Relaxed crystal structures

BiCuSe2 (Pnma), relaxed in r2SCAN:
{"group": "Pnma", "cell": {"a": 6.533, "b": 4.103, "c": 14.971}, "sites": [["Bi", "4c", 0.2358, 0.25, 0.06], ["Cu", "4c", 0.7564, 0.75, 0.1704], ["Se", "4c", 0.6396, 0.25, 0.0996], ["Se", "4c", 0.1223, 0.75, 0.1785]]}

CuTaSe2 (P63mc), relaxed in r2SCAN:
{"group": "P6_3mc", "cell": {"a": 3.529, "c": 13.818}, "sites": [["Ta", "2b", "1/3", "2/3", 0.25], ["Cu", "2b", "1/3", "2/3", 0.4657], ["Se", "2b", "1/3", "2/3", 0.6331], ["Se", "2b", "1/3", "2/3", 0.8713]]}

CuRuSe4 (P21/c), relaxed in r2SCAN:
{"group": "P2_1/c", "cell": {"a": 6.068, "b": 6.063, "c": 6.043, "beta": 91.09}, "sites": [["Cu", "2a", 0, 0, 0], ["Ru", "2d", 0.5, 0, 0.5], ["Se", "4e", 0.3934, 0.3787, 0.3769], ["Se", "4e", 0.8802, 0.112, 0.6066]]}

Cu8Si29Se11 (Pmm2), relaxed in r2SCAN:
{"group": "Pmm2", "cell": {"a": 3.875, "b": 46.246, "c": 5.441}, "sites": [["Si", "1a", 0, 0, -0.0444], ["Se", "1c", 0.5, 0, 0.2209], ["Cu", "2h", 0.5, 0.0414, 0.4885], ["Se", "2g", 0, 0.0416, 0.7388], ["Cu", "2g", 0, 0.0844, -0.0114], ["Se", "2h", 0.5, 0.0842, 0.2387], ["Si", "2h", 0.5, 0.126, 0.4538], ["Se", "2g", 0, 0.1258, 0.7202], ["Cu", "2g", 0, 0.1674, -0.0117], ["Se", "2h", 0.5, 0.1681, 0.2427], ["Cu", "2h", 0.5, 0.2107, 0.5096], ["Se", "2g", 0, 0.211, 0.7514], ["Si", "2g", 0, 0.2515, 0.007], ["Si", "2h", 0.5, 0.2498, 0.2515], ["Si", "2h", 0.5, 0.2918, 0.4952], ["Si", "2g", 0, 0.2924, 0.7451], ["Si", "2g", 0, 0.3336, -0.0002], ["Si", "2h", 0.5, 0.3338, 0.2488], ["Si", "2h", 0.5, 0.3753, 0.4999], ["Si", "2g", 0, 0.3753, 0.7489], ["Si", "2g", 0, 0.4169, 0.0001], ["Si", "2h", 0.5, 0.4169, 0.249], ["Si", "2h", 0.5, 0.4585, 0.5], ["Si", "2g", 0, 0.4584, 0.7489], ["Si", "1b", 0, 0.5, 0], ["Si", "1d", 0.5, 0.5, 0.2489]]}

Pb4Cu2Se5 (P-3m1), relaxed in r2SCAN:
{"group": "P-3m1", "cell": {"a": 4.263, "c": 17.91}, "sites": [["Cu", "2d", "1/3", "2/3", 0.9479], ["Se", "2d", "1/3", "2/3", 0.087], ["Pb", "2c", 0, 0, 0.1936], ["Se", "2d", "1/3", "2/3", 0.7045], ["Pb", "2d", "1/3", "2/3", 0.3979], ["Se", "1b", 0, 0, 0.5]]}

Pb4Cu2Se3S2 (P-3m1), relaxed in r2SCAN:
{"group": "P-3m1", "cell": {"a": 4.209, "c": 17.647}, "sites": [["Cu", "2d", "1/3", "2/3", 0.9483], ["Se", "2d", "1/3", "2/3", 0.0896], ["Pb", "2c", 0, 0, 0.1992], ["S", "2d", "1/3", "2/3", 0.7033], ["Pb", "2d", "1/3", "2/3", 0.3948], ["Se", "1b", 0, 0, 0.5]]}

Pb4Cu2Se5 (C2/m), relaxed in r2SCAN:
{"group": "C2/m", "cell": {"a": 7.482, "b": 4.243, "c": 17.815, "beta": 92.04}, "sites": [["Pb", "4i", 0.0375, 0, 0.3069], ["Pb", "4i", 0.3448, 0, 0.1023], ["Cu", "4i", 0.2739, 0, 0.5444], ["Se", "2a", 0, 0, 0], ["Se", "4i", 0.3189, 0, 0.7956], ["Se", "4i", 0.3618, 0, 0.4122]]}

Pb4Cu2Se3S2 (C2/m), no spin, relaxed in r2SCAN:
{"group": "C2/m", "cell": {"a": 7.687, "b": 4.165, "c": 17.458, "beta": 91.4}, "sites": [["Pb", "4i", 0.0244, 0, 0.313], ["Pb", "4i", 0.3407, 0, 0.1042], ["Cu", "4i", 0.2166, 0, 0.5372], ["Se", "2a", 0, 0, 0], ["Se", "4i", 0.3339, 0, 0.7922], ["S", "4i", 0.326, 0, 0.411]]}

Pb4Cu2Se3S2 (C2/m), relaxed in r2SCAN:
{"group": "C2/m", "cell": {"a": 7.691, "b": 4.164, "c": 17.45, "beta": 91.44}, "sites": [["Pb", "4i", 0.025, 0, 0.3131], ["Pb", "4i", 0.3409, 0, 0.1042], ["Cu", "4i", 0.216, 0, 0.5371], ["Se", "2a", 0, 0, 0], ["Se", "4i", 0.3336, 0, 0.7922], ["S", "4i", 0.3267, 0, 0.4112]]}

Pb2Cu2Sn2Se3S2 (C2/m), relaxed in r2SCAN:
{"group": "C2/m", "cell": {"a": 7.71, "b": 4.134, "c": 17.181, "beta": 92.35}, "sites": [["Sn", "4i", 0.0537, 0, 0.3151], ["Pb", "4i", 0.3491, 0, 0.1064], ["Cu", "4i", 0.2075, 0, 0.5361], ["Se", "2a", 0, 0, 0], ["Se", "4i", 0.328, 0, 0.7878], ["S", "4i", 0.3358, 0, 0.4111]]}

Pb4Cu2Se4S (Cm), no spin, relaxed in r2SCAN:
{"group": "Cm", "cell": {"a": 7.687, "b": 4.208, "c": 17.553, "beta": 91.73}, "sites": [["Se", "2a", 0, 0, 0], ["Pb", "2a", 0.3409, 0, 0.1024], ["Se", "2a", 0.6711, 0, 0.2055], ["Pb", "2a", 0.0301, 0, 0.309], ["S", "2a", 0.3349, 0, 0.4064], ["Cu", "2a", 0.7962, 0, 0.4558], ["Cu", "2a", 0.2274, 0, 0.5273], ["Se", "2a", 0.6575, 0, 0.5871], ["Pb", "2a", 0.9657, 0, 0.6904], ["Se", "2a", 0.3283, 0, 0.7946], ["Pb", "2a", 0.6546, 0, 0.8964]]}

Pb9Cu4Se9S2 (C2/m), relaxed in r2SCAN:
{"group": "C2/m", "cell": {"a": 7.677, "b": 4.222, "c": 38.833, "beta": 95.29}, "sites": [["Se", "2a", 0, 0, 0], ["Pb", "4i", 0.3579, 0, 0.0467], ["Se", "4i", 0.7018, 0, 0.0932], ["Pb", "4i", 0.0769, 0, 0.1404], ["S", "4i", 0.396, 0, 0.1843], ["Cu", "4i", 0.8618, 0, 0.2067], ["Cu", "4i", 0.3086, 0, 0.2393], ["Se", "4i", 0.745, 0, 0.2661], ["Pb", "4i", 0.0681, 0, 0.3132], ["Se", "4i", 0.4464, 0, 0.3602], ["Pb", "4i", 0.7858, 0, 0.4066], ["Se", "4i", 0.1491, 0, 0.4535], ["Pb", "2d", 0, 0.5, 0.5]]}
